Relaxed structures from a DFT study of these cases:
- bis(tert-butylimido)bis(dimethylamido)molybdenum adsorbed on a full inhibitor layer of acetylacetone (enol) (bound by Hacac + OH* → C5H7O2* + H2O; 3.6 per nm²) on amorphous Al2O3 with 7.2 OH per nm²
- the reaction O-H* + Mo(NtBu)2(NMe2)2 → O-Mo(NtBu)2(NMe2)* + HNMe2 (Mo(NtBu)2(NMe2)2 = bis(tert-butylimido)bis(dimethylamido)molybdenum) at a full inhibitor layer of acetylacetone (enol) (bound by Hacac + OH* → C5H7O2* + H2O; 3.6 per nm²) on amorphous Al2O3 with 7.2 OH per nm²
- the reaction [C5H7O2]* + Mo(NtBu)2(NMe2)2 → NMe2* + [C5H7O2]Mo(NtBu)2(NMe2) (Mo(NtBu)2(NMe2)2 = bis(tert-butylimido)bis(dimethylamido)molybdenum) at a full inhibitor layer of acetylacetone (enol) (bound by Hacac + OH* → C5H7O2* + H2O; 3.6 per nm²) on amorphous Al2O3 with 7.2 OH per nm²
- bis(tert-butylimido)bis(dimethylamido)molybdenum adsorbed on a full inhibitor layer of acetylacetone (enol) (bound by Hacac + OH* → C5H7O2* + H2O; 3.6 per nm²), less one molecule per cell, on amorphous Al2O3 with 7.2 OH per nm²
- the reaction O-H* + Mo(NtBu)2(NMe2)2 → O-Mo(NtBu)2(NMe2)* + HNMe2 (Mo(NtBu)2(NMe2)2 = bis(tert-butylimido)bis(dimethylamido)molybdenum) at a full inhibitor layer of acetylacetone (enol) (bound by Hacac + OH* → C5H7O2* + H2O; 3.6 per nm²), less one molecule per cell, on amorphous Al2O3 with 7.2 OH per nm²
- the reaction [C5H7O2]* + Mo(NtBu)2(NMe2)2 → NMe2* + [C5H7O2]Mo(NtBu)2(NMe2)* (Mo(NtBu)2(NMe2)2 = bis(tert-butylimido)bis(dimethylamido)molybdenum) at a full inhibitor layer of acetylacetone (enol) (bound by Hacac + OH* → C5H7O2* + H2O; 3.6 per nm²), less one molecule per cell, on amorphous Al2O3 with 7.2 OH per nm²

They can include metastable forms and reference structures, such as a clean host or a free molecule. Learned potentials proposed many of the starting structures, and made any amorphous part.

A slab (Al36C32H68MoN4O65), relaxed in r2SCAN+rVV10 with the first 52 atoms held:
206
Lattice="10.3634 0 0 -0.0736 10.699 0 0 0 35" pbc="T T F"
H 0.559 4.656 6
H 9.607 0.713 6.199
H 5.632 10.403 6.731
O 0.467 5.129 6.829
O 9.748 10.666 6.761
H 9.216 6.821 7.071
O 5.081 10.394 7.52
H 5.85 3.325 7.611
H 1.074 0.032 7.696
O 8.667 6.339 7.703
O 9.895 2.857 7.856
O 7.309 9.059 7.923
O 7.394 1.112 8.008
O 5.21 2.731 8.013
O 2.407 3.369 8.13
Al 9.449 4.684 8.081
Al 1.776 5.05 8.104
O 2.843 6.349 8.106
Al 8.641 10.293 8.097
O 1.708 0.529 8.281
Al 1.059 2.227 8.485
Al 5.694 1.061 8.626
O 7.882 4.029 8.639
O 9.609 8.793 8.656
Al 8.473 2.212 8.85
Al 5.698 9.097 8.78
Al 8.071 7.672 8.858
O 3.776 9.044 9.201
Al 3.864 3.176 9.336
O 0.419 4.942 9.326
O 9.387 0.712 9.424
Al 3.141 7.388 9.432
O 4.031 1.361 9.509
O 6.329 7.542 9.528
Al 2.936 10.63 9.5
O 5.972 10.427 9.972
Al 6.879 4.149 10.114
O 0.801 2.328 10.245
O 5.134 4.168 10.174
Al 10.305 8.272 10.16
O 1.593 7.613 10.329
O 9.011 7.104 10.36
O 7.605 2.534 10.503
O 2.728 4.054 10.619
Al 0.226 0.58 10.739
O 4.096 6.629 10.674
Al 0.954 4.024 10.781
O 1.936 10.629 10.955
O 7.274 5.504 11.122
Al 5.875 6.843 11.183
O 9.971 9.604 11.252
Al 4.009 4.947 11.604
Al 5.914 10.119 11.646
Al 8.883 5.949 11.724
O 10.025 4.578 11.922
Al 8.036 1.825 12.086
Al 1.998 7.262 12.056
O 9.726 1.276 12.22
O 6.423 8.44 12.207
O 2.477 5.646 12.54
O 4.417 10.498 12.514
O 6.886 0.583 12.581
O 5.231 5.976 12.608
O 0.271 7.411 12.626
O 4.558 3.529 12.72
Al 2.565 10.412 12.69
Al 10.103 9.12 12.893
O 2.732 8.547 13.021
O 7.733 3.164 13.186
O 2.365 1.379 13.384
O 8.621 5.931 13.597
O 0.838 10.244 13.583
Al 6.059 3.294 13.733
Al 0.334 1.23 13.759
Al 3.55 2.564 13.822
Al 9.564 4.306 13.798
Al 7.118 8.443 13.892
O 0.39 2.988 14.013
O 8.878 8.551 14.016
Al 5.407 0.193 14.051
Al 2.292 5.32 14.264
Al 5.166 6.1 14.307
Al 10.02 7.001 14.391
O 5.123 1.878 14.472
H 1.218 3.266 14.494
O 0.584 5.495 14.549
O 2.753 3.76 14.794
O 3.516 6.559 14.821
O 6.518 7.106 14.848
O 6.721 9.946 14.774
O 6.033 4.652 14.853
Al 2.916 8.303 14.854
O 3.953 9.886 14.936
O 9.35 1.118 15.046
O 1.055 8.084 15.129
O 8.681 4.129 15.448
Al 7.546 5.567 15.361
H 0.63 8.877 15.513
Al 8.062 10.616 15.783
H 3.993 10.125 15.901
O 9.046 6.694 16.066
Al 8.964 2.558 16.193
O 7.42 1.519 16.303
O 9.642 9.767 16.428
O 0.391 2.648 16.737
O 3.168 8.362 16.692
H 1.579 0.302 16.839
H 6.712 1.627 16.942
H 1.011 5.765 16.857
H 2.761 3.649 16.953
O 6.793 5.629 17.119
H 1.061 7.46 17.246
C 9.499 6.517 17.28
O 4.246 0.147 17.433
O 7.297 9.818 17.439
C 0.59 6.523 17.525
H 2.894 2.065 17.632
H 2.943 5.966 17.56
H 4.672 6.155 17.631
C 10.066 10.186 17.577
H 1.703 9.499 17.706
C 1.153 10.437 17.705
C 0.964 2.954 17.838
C 2.45 3.051 17.814
C 3.619 7.979 17.819
O 8.494 2.909 18.043
C 3.734 6.508 18.067
C 7.338 5.863 18.231
C 8.675 6.251 18.354
H 1.458 0.28 18.621
H 0.804 6.267 18.559
C 7.89 9.903 18.553
C 4.153 10.295 18.551
H 2.847 3.455 18.745
C 9.222 10.332 18.664
C 3.968 8.904 18.798
C 0.255 3.147 19.027
C 9.228 3.038 19.071
H 3.732 6.272 19.131
H 9.134 6.217 19.331
H 5.829 4.852 19.356
C 6.526 5.681 19.477
H 5.274 1.158 19.582
H 6.216 9.053 19.573
H 9.645 10.56 19.633
C 4.412 0.508 19.747
H 5.94 6.586 19.655
H 3.536 1.16 19.808
H 4.127 8.538 19.806
C 7.187 9.477 19.806
H 0.8 3.321 19.944
H 7.465 3.162 20.284
H 7.163 5.521 20.345
H 0.298 8.329 20.274
H 7.801 8.741 20.333
C 8.535 3.009 20.406
H 1.833 7.445 20.363
H 7.064 10.332 20.476
H 4.445 10.674 20.691
H 8.692 2.024 20.857
C 1.175 8.13 20.898
H 1.716 9.068 21.041
H 8.949 3.75 21.093
H 2.746 4.141 21.12
H 0.508 5.555 21.377
H 2.559 2.415 21.495
H 5.24 3.954 21.491
H 9.364 6.48 21.535
H 5.082 2.234 21.894
C 2.587 3.419 21.925
C 10.317 6.246 22.017
H 5.432 9.265 22.074
C 0.762 7.528 22.244
C 5.062 3.247 22.302
H 6.8 7.372 22.321
H 1.622 3.63 22.389
H 9.389 8.817 22.455
H 3.844 9.356 22.87
H 5.868 3.347 23.032
C 3.706 3.536 22.959
H 10.112 5.752 22.97
N 1.948 7.241 23.005
C 10.278 8.539 23.029
C 4.876 9.024 22.991
N 4.927 7.601 23.249
H 0.494 9.442 23.23
C 6.288 7.104 23.257
H 6.299 6.02 23.362
N 3.744 4.868 23.497
H 3.433 1.525 23.728
Mo 3.353 6.554 23.808
H 5.331 9.604 23.809
H 9.958 8.112 23.982
C 3.463 2.55 24.109
H 6.873 7.538 24.081
H 2.514 2.769 24.602
H 4.262 2.622 24.849
H 1.81 8.405 25.57
N 3.027 6.706 25.741
H 4.12 4.996 26.262
C 2.196 7.734 26.335
C 3.545 5.789 26.735
H 1.344 7.288 26.869
H 2.764 8.329 27.063
H 2.724 5.331 27.308
H 4.195 6.309 27.453

A slab (Al36C32H68MoN4O65), relaxed in r2SCAN+rVV10 with the first 52 atoms held:
206
Lattice="10.3634 0 0 -0.0736 10.699 0 0 0 35" pbc="T T F"
H 0.559 4.656 6
H 9.607 0.713 6.199
H 5.632 10.403 6.731
O 0.467 5.129 6.829
O 9.748 10.666 6.761
H 9.216 6.821 7.071
O 5.081 10.394 7.52
H 5.85 3.325 7.611
H 1.074 0.032 7.696
O 8.667 6.339 7.703
O 9.895 2.857 7.856
O 7.309 9.059 7.923
O 7.394 1.112 8.008
O 5.21 2.731 8.013
O 2.407 3.369 8.13
Al 9.449 4.684 8.081
Al 1.776 5.05 8.104
O 2.843 6.349 8.106
Al 8.641 10.293 8.097
O 1.708 0.529 8.281
Al 1.059 2.227 8.485
Al 5.694 1.061 8.626
O 7.882 4.029 8.639
O 9.609 8.793 8.656
Al 8.473 2.212 8.85
Al 5.698 9.097 8.78
Al 8.071 7.672 8.858
O 3.776 9.044 9.201
Al 3.864 3.176 9.336
O 0.419 4.942 9.326
O 9.387 0.712 9.424
Al 3.141 7.388 9.432
O 4.031 1.361 9.509
O 6.329 7.542 9.528
Al 2.936 10.63 9.5
O 5.972 10.427 9.972
Al 6.879 4.149 10.114
O 0.801 2.328 10.245
O 5.134 4.168 10.174
Al 10.305 8.272 10.16
O 1.593 7.613 10.329
O 9.011 7.104 10.36
O 7.605 2.534 10.503
O 2.728 4.054 10.619
Al 0.226 0.58 10.739
O 4.096 6.629 10.674
Al 0.954 4.024 10.781
O 1.936 10.629 10.955
O 7.274 5.504 11.122
Al 5.875 6.843 11.183
O 9.971 9.604 11.252
Al 4.009 4.947 11.604
Al 5.903 10.12 11.649
Al 8.88 5.947 11.722
O 10.029 4.579 11.923
Al 8.03 1.828 12.088
Al 2.004 7.269 12.062
O 9.72 1.272 12.223
O 6.419 8.444 12.203
O 2.476 5.644 12.53
O 4.404 10.486 12.535
O 6.864 0.598 12.579
O 5.235 5.971 12.604
O 0.282 7.421 12.634
O 4.556 3.529 12.726
Al 2.548 10.409 12.69
Al 10.096 9.122 12.892
O 2.735 8.549 13.045
O 7.723 3.162 13.189
O 2.354 1.379 13.377
O 8.625 5.937 13.588
O 0.835 10.239 13.584
Al 6.055 3.287 13.747
Al 0.323 1.22 13.768
Al 3.535 2.566 13.813
Al 9.585 4.326 13.796
Al 7.118 8.449 13.887
O 0.378 2.98 14.032
O 8.876 8.547 14.008
Al 5.392 0.201 14.052
Al 2.295 5.317 14.253
Al 5.175 6.098 14.302
Al 10.018 7.009 14.393
O 5.094 1.878 14.482
H 1.216 3.257 14.503
O 0.592 5.507 14.536
O 2.74 3.755 14.794
O 3.519 6.553 14.795
O 6.521 7.11 14.837
O 6.698 9.951 14.756
O 6.04 4.652 14.858
Al 2.921 8.289 14.88
O 3.945 9.894 14.996
O 9.352 1.081 15.059
O 1.053 8.098 15.154
O 8.715 4.152 15.438
Al 7.557 5.573 15.358
H 0.634 8.884 15.546
Al 7.973 10.687 15.793
H 4.009 10.041 15.959
O 7.371 1.669 16.148
O 9.057 6.691 16.06
Al 8.991 2.571 16.159
O 9.426 9.72 16.541
O 0.412 2.551 16.721
O 3.226 8.31 16.716
H 6.679 1.826 16.794
H 2.844 3.2 16.895
H 0.885 5.436 17.027
H 1.154 7.158 16.986
H 2.972 5.715 17.091
O 6.806 5.668 17.101
H 1.439 10.472 17.136
C 9.509 6.49 17.274
H 4.673 5.932 17.392
O 7.031 10.161 17.404
C 0.596 6.383 17.497
C 9.81 10.043 17.729
C 0.988 2.805 17.832
C 2.474 2.783 17.834
C 3.677 6.189 17.763
C 3.521 7.679 17.79
H 2.835 1.748 17.898
O 8.516 2.905 17.997
C 0.902 10.053 17.987
H 1.281 9.039 18.137
C 7.323 5.954 18.218
O 3.812 10.583 18.197
C 8.672 6.291 18.352
H 0.836 6.344 18.557
C 7.547 10.296 18.557
H 2.874 3.327 18.688
H 3.569 5.774 18.766
C 8.929 10.362 18.755
H 1.134 10.636 18.876
C 0.273 3.061 19.009
C 9.243 3.052 19.033
C 3.659 8.356 18.995
C 3.635 9.779 19.122
H 9.117 6.279 19.337
H 5.813 5.012 19.393
C 6.458 5.888 19.432
H 5.809 6.771 19.438
H 5.986 0.494 19.568
C 6.623 10.378 19.723
H 9.327 10.575 19.737
H 6.033 9.459 19.757
H 0.818 3.226 19.929
H 3.703 7.765 19.903
H 4.834 2.849 20.158
H 7.523 3.559 20.213
C 8.525 3.156 20.348
H 7.039 5.884 20.352
H 3.17 0.668 20.46
H 3.873 4.31 20.467
C 3.37 10.315 20.523
H 7.159 10.507 20.663
H 8.424 2.147 20.762
H 1.335 5.607 20.752
H 1.714 7.334 20.814
C 4.217 3.373 20.903
H 2.575 9.752 21.018
H 3.334 2.743 21.093
H 9.081 3.757 21.07
H 4.266 10.231 21.145
C 1.218 6.519 21.343
H 0.152 6.752 21.413
H 6.912 8.025 21.528
H 5.166 8.07 21.841
H 6.156 1.902 21.95
N 4.957 3.622 22.122
C 6.138 7.892 22.299
N 3.218 6.007 22.603
H 8.267 6.281 22.595
C 5.498 2.397 22.678
C 1.815 6.323 22.742
H 4.697 1.686 22.934
H 1.228 4.242 22.858
N 6.197 6.563 22.86
H 2.206 8.427 23.085
H 6.309 8.663 23.067
Mo 4.721 5.285 23.156
C 1.108 5.158 23.442
C 7.505 6.247 23.39
H 6.076 2.602 23.579
H 0.04 5.366 23.551
C 1.669 7.606 23.565
H 0.616 7.885 23.656
H 7.522 5.245 23.823
H 7.81 6.959 24.172
H 1.541 4.993 24.43
H 2.085 7.463 24.564
N 4.709 4.801 24.84
H 4.405 2.392 25.938
H 2.836 3.207 25.881
C 4.51 4.538 26.237
C 3.803 3.185 26.385
H 2.674 5.683 26.372
H 6.501 3.715 26.48
H 4.136 6.618 26.713
H 6.391 5.45 26.809
C 5.88 4.493 26.926
C 3.653 5.65 26.851
H 3.645 2.95 27.441
H 3.512 5.477 27.92
H 5.771 4.283 27.993

A slab (Al36C32H68MoN4O65), relaxed in r2SCAN+rVV10 with the first 52 atoms held:
206
Lattice="10.3634 0 0 -0.0736 10.699 0 0 0 35" pbc="T T F"
H 0.559 4.656 6
H 9.607 0.713 6.199
H 5.632 10.403 6.731
O 0.467 5.129 6.829
O 9.748 10.666 6.761
H 9.216 6.821 7.071
O 5.081 10.394 7.52
H 5.85 3.325 7.611
H 1.074 0.032 7.696
O 8.667 6.339 7.703
O 9.895 2.857 7.856
O 7.309 9.059 7.923
O 7.394 1.112 8.008
O 5.21 2.731 8.013
O 2.407 3.369 8.13
Al 9.449 4.684 8.081
Al 1.776 5.05 8.104
O 2.843 6.349 8.106
Al 8.641 10.293 8.097
O 1.708 0.529 8.281
Al 1.059 2.227 8.485
Al 5.694 1.061 8.626
O 7.882 4.029 8.639
O 9.609 8.793 8.656
Al 8.473 2.212 8.85
Al 5.698 9.097 8.78
Al 8.071 7.672 8.858
O 3.776 9.044 9.201
Al 3.864 3.176 9.336
O 0.419 4.942 9.326
O 9.387 0.712 9.424
Al 3.141 7.388 9.432
O 4.031 1.361 9.509
O 6.329 7.542 9.528
Al 2.936 10.63 9.5
O 5.972 10.427 9.972
Al 6.879 4.149 10.114
O 0.801 2.328 10.245
O 5.134 4.168 10.174
Al 10.305 8.272 10.16
O 1.593 7.613 10.329
O 9.011 7.104 10.36
O 7.605 2.534 10.503
O 2.728 4.054 10.619
Al 0.226 0.58 10.739
O 4.096 6.629 10.674
Al 0.954 4.024 10.781
O 1.936 10.629 10.955
O 7.274 5.504 11.122
Al 5.875 6.843 11.183
O 9.971 9.604 11.252
Al 4.009 4.947 11.604
Al 5.913 10.119 11.647
Al 8.882 5.949 11.725
O 10.025 4.579 11.922
Al 8.036 1.825 12.085
Al 1.999 7.264 12.057
O 9.726 1.274 12.219
O 6.422 8.44 12.207
O 2.476 5.647 12.539
O 4.415 10.494 12.521
O 6.883 0.587 12.58
O 5.231 5.976 12.609
O 0.271 7.41 12.628
O 4.563 3.525 12.716
Al 2.562 10.411 12.689
Al 10.1 9.118 12.893
O 2.733 8.548 13.028
O 7.736 3.164 13.187
O 2.364 1.377 13.383
O 8.621 5.929 13.599
O 0.836 10.242 13.583
Al 6.061 3.291 13.732
Al 0.331 1.227 13.759
Al 3.55 2.563 13.814
Al 9.563 4.305 13.797
Al 7.115 8.441 13.892
O 0.389 2.986 14.01
O 8.875 8.546 14.013
Al 5.401 0.193 14.055
Al 2.291 5.322 14.263
Al 5.167 6.098 14.308
Al 10.018 6.999 14.395
O 5.12 1.877 14.474
H 1.219 3.264 14.488
O 0.583 5.495 14.552
O 2.755 3.76 14.784
O 6.035 4.649 14.85
O 3.516 6.558 14.82
O 6.518 7.105 14.849
O 6.715 9.946 14.77
Al 2.916 8.302 14.861
O 9.347 1.111 15.043
O 3.952 9.891 14.955
O 1.053 8.085 15.131
O 8.689 4.128 15.45
Al 7.547 5.562 15.362
H 0.626 8.88 15.509
Al 8.046 10.626 15.782
H 3.997 10.111 15.92
O 9.041 6.691 16.073
Al 8.979 2.556 16.19
O 7.419 1.541 16.295
O 9.612 9.753 16.427
O 0.413 2.615 16.718
O 3.173 8.359 16.697
H 1.602 0.166 16.831
H 6.723 1.653 16.946
H 2.799 3.56 16.88
H 0.977 5.719 16.921
O 6.791 5.61 17.114
H 1.061 7.433 17.191
C 9.485 6.525 17.292
O 7.257 9.866 17.433
O 4.21 0.108 17.542
H 2.941 5.928 17.478
C 0.574 6.529 17.539
H 2.917 2 17.628
H 4.667 6.123 17.589
C 10.037 10.163 17.576
C 1.127 10.382 17.723
C 1.004 2.926 17.807
C 2.49 3 17.767
C 3.598 7.935 17.82
H 1.645 9.432 17.832
O 8.535 2.901 18.044
C 3.718 6.458 18.017
C 7.324 5.857 18.231
C 8.653 6.265 18.363
C 7.845 9.964 18.55
H 1.415 0.29 18.601
H 0.794 6.337 18.586
C 4.057 10.234 18.643
H 2.9 3.435 18.677
C 9.192 10.336 18.658
C 3.909 8.828 18.842
C 0.308 3.143 19.002
C 9.282 3.044 19.062
H 3.697 6.187 19.073
H 5.814 4.826 19.339
H 9.099 6.256 19.347
C 6.5 5.664 19.467
H 5.899 6.562 19.636
H 6.236 9.022 19.584
H 9.619 10.572 19.623
H 4.871 1.233 19.74
H 4.053 8.432 19.842
C 7.094 9.652 19.807
C 4.162 0.415 19.879
H 0.865 3.333 19.91
H 3.17 0.867 19.985
H 7.531 3.181 20.287
H 7.129 5.515 20.342
H 6.728 10.581 20.254
C 8.603 3.042 20.404
H 1.705 8.053 20.418
H 10.303 8.184 20.415
H 7.75 9.171 20.535
H 2.868 4.792 20.821
H 4.308 10.567 20.796
H 8.775 2.072 20.882
H 3.129 3.035 20.907
C 0.8 7.81 20.979
H 9.016 3.804 21.068
H 0.723 6.723 21.06
C 3.352 3.992 21.385
H 4.432 4.152 21.352
H 1.866 10.225 21.695
H 0.1 10.382 21.75
H 6.656 7.155 22.181
H 5.675 9.345 22.234
H 0.861 4.645 22.315
C 0.971 9.963 22.261
H 1.039 2.88 22.427
C 0.846 8.437 22.376
H 9.054 8.468 22.644
C 2.859 3.993 22.834
C 1.336 3.834 22.871
N 1.987 7.947 23.1
H 3.263 1.885 23.155
H 5.984 5.857 23.194
C 6.193 6.925 23.152
H 9.841 6.992 23.24
C 9.937 8.077 23.155
C 5.209 9.111 23.202
N 4.976 7.688 23.329
H 4.272 9.664 23.277
H 1.041 10.414 23.254
N 3.236 5.241 23.445
C 3.522 2.846 23.607
H 4.608 2.956 23.593
H 0.976 3.868 23.902
Mo 3.225 6.951 23.85
H 6.936 7.164 23.928
H 5.887 9.476 23.987
H 9.973 8.498 24.161
H 3.188 2.843 24.646
H 2.022 8.965 25.716
N 2.92 7.072 25.789
H 3.718 5.181 26.214
C 2.301 8.206 26.444
C 3.279 6.033 26.731
H 1.397 7.897 26.991
H 2.984 8.663 27.174
H 2.396 5.686 27.288
H 4.007 6.401 27.468

A slab (Al36C20H38O65), relaxed in r2SCAN+rVV10 with the first 52 atoms held:
159
Lattice="10.3634 0 0 -0.0736 10.699 0 0 0 30" pbc="T T F"
H 0.559 4.656 6
H 9.607 0.713 6.199
H 5.632 10.403 6.731
O 0.467 5.129 6.829
O 9.748 10.666 6.761
H 9.216 6.821 7.071
O 5.081 10.394 7.52
H 5.85 3.325 7.611
H 1.074 0.032 7.696
O 8.667 6.339 7.703
O 9.895 2.857 7.856
O 7.309 9.059 7.923
O 7.394 1.112 8.008
O 5.21 2.731 8.013
O 2.407 3.369 8.13
Al 9.449 4.684 8.081
Al 1.776 5.05 8.104
O 2.843 6.349 8.106
Al 8.641 10.293 8.097
O 1.708 0.529 8.281
Al 1.059 2.227 8.485
Al 5.694 1.061 8.626
O 7.882 4.029 8.639
O 9.609 8.793 8.656
Al 8.473 2.212 8.85
Al 5.698 9.097 8.78
Al 8.071 7.672 8.858
O 3.776 9.044 9.201
Al 3.864 3.176 9.336
O 0.419 4.942 9.326
O 9.387 0.712 9.424
Al 3.141 7.388 9.432
O 4.031 1.361 9.509
O 6.329 7.542 9.528
Al 2.936 10.63 9.5
O 5.972 10.427 9.972
Al 6.879 4.149 10.114
O 0.801 2.328 10.245
O 5.134 4.168 10.174
Al 10.305 8.272 10.16
O 1.593 7.613 10.329
O 9.011 7.104 10.36
O 7.605 2.534 10.503
O 2.728 4.054 10.619
Al 0.226 0.58 10.739
O 4.096 6.629 10.674
Al 0.954 4.024 10.781
O 1.936 10.629 10.955
O 7.274 5.504 11.122
Al 5.875 6.843 11.183
O 9.971 9.604 11.252
Al 4.009 4.947 11.604
Al 5.912 10.121 11.648
Al 8.882 5.948 11.724
O 10.026 4.578 11.923
Al 8.036 1.825 12.086
Al 2 7.263 12.057
O 9.726 1.276 12.22
O 6.42 8.441 12.207
O 2.476 5.645 12.539
O 4.414 10.494 12.524
O 6.882 0.588 12.579
O 5.233 5.974 12.607
O 0.274 7.41 12.627
O 4.558 3.527 12.721
Al 2.56 10.413 12.689
Al 10.102 9.118 12.892
O 2.735 8.549 13.025
O 7.732 3.163 13.187
O 2.363 1.379 13.383
O 8.623 5.93 13.597
O 0.836 10.243 13.582
Al 6.059 3.291 13.735
Al 0.333 1.229 13.76
Al 3.547 2.565 13.82
Al 9.568 4.309 13.798
Al 7.117 8.442 13.89
O 0.389 2.987 14.017
O 8.876 8.545 14.008
Al 5.4 0.194 14.058
Al 2.292 5.319 14.264
Al 5.169 6.097 14.305
Al 10.019 7 14.392
O 5.117 1.878 14.477
H 1.22 3.265 14.497
O 0.586 5.498 14.555
O 2.752 3.759 14.795
O 3.518 6.556 14.811
O 6.518 7.105 14.848
O 6.714 9.947 14.768
O 6.035 4.649 14.853
Al 2.92 8.3 14.855
O 9.352 1.112 15.047
O 3.949 9.895 14.962
O 1.054 8.09 15.125
O 8.69 4.132 15.448
Al 7.547 5.562 15.366
H 0.629 8.889 15.494
Al 8.041 10.631 15.782
H 3.992 10.099 15.929
O 9.041 6.693 16.071
Al 8.98 2.56 16.186
O 7.416 1.549 16.282
O 9.591 9.742 16.423
O 0.412 2.623 16.732
O 3.185 8.342 16.686
H 1.53 0.25 16.846
H 6.725 1.665 16.938
H 2.813 3.529 16.939
H 0.951 5.691 16.995
O 6.792 5.621 17.12
H 1.065 7.422 17.135
C 9.476 6.554 17.295
H 2.933 5.889 17.378
O 7.24 9.88 17.429
C 0.564 6.554 17.55
O 4.175 0.06 17.613
H 4.65 6.082 17.563
C 10.02 10.13 17.579
H 2.893 1.965 17.691
H 1.654 9.426 17.677
C 1.108 10.366 17.701
C 0.99 2.917 17.832
C 2.478 2.972 17.819
C 3.566 7.885 17.812
O 8.52 2.909 18.031
C 3.685 6.402 17.966
C 7.311 5.907 18.233
C 8.637 6.321 18.367
C 7.825 9.94 18.55
H 1.423 0.188 18.625
H 0.78 6.435 18.609
H 2.876 3.4 18.739
C 3.998 10.163 18.7
C 9.182 10.275 18.67
C 3.84 8.751 18.863
C 0.28 3.137 19.018
H 3.622 6.093 19.009
C 9.253 3.049 19.06
H 5.823 4.89 19.386
H 9.075 6.349 19.354
C 6.475 5.758 19.468
H 6.171 9.046 19.545
H 5.841 6.643 19.562
H 9.612 10.476 19.642
H 4.785 1.143 19.835
C 7.05 9.634 19.793
H 0.828 3.317 19.933
H 3.953 8.334 19.857
C 4.092 0.311 19.96
H 3.094 0.74 20.095
H 7.5 3.302 20.26
H 6.716 10.568 20.252
C 8.55 3.051 20.388
H 7.096 5.691 20.36
H 7.675 9.112 20.518
H 8.608 2.042 20.808
H 4.264 10.442 20.858
H 9.022 3.729 21.099
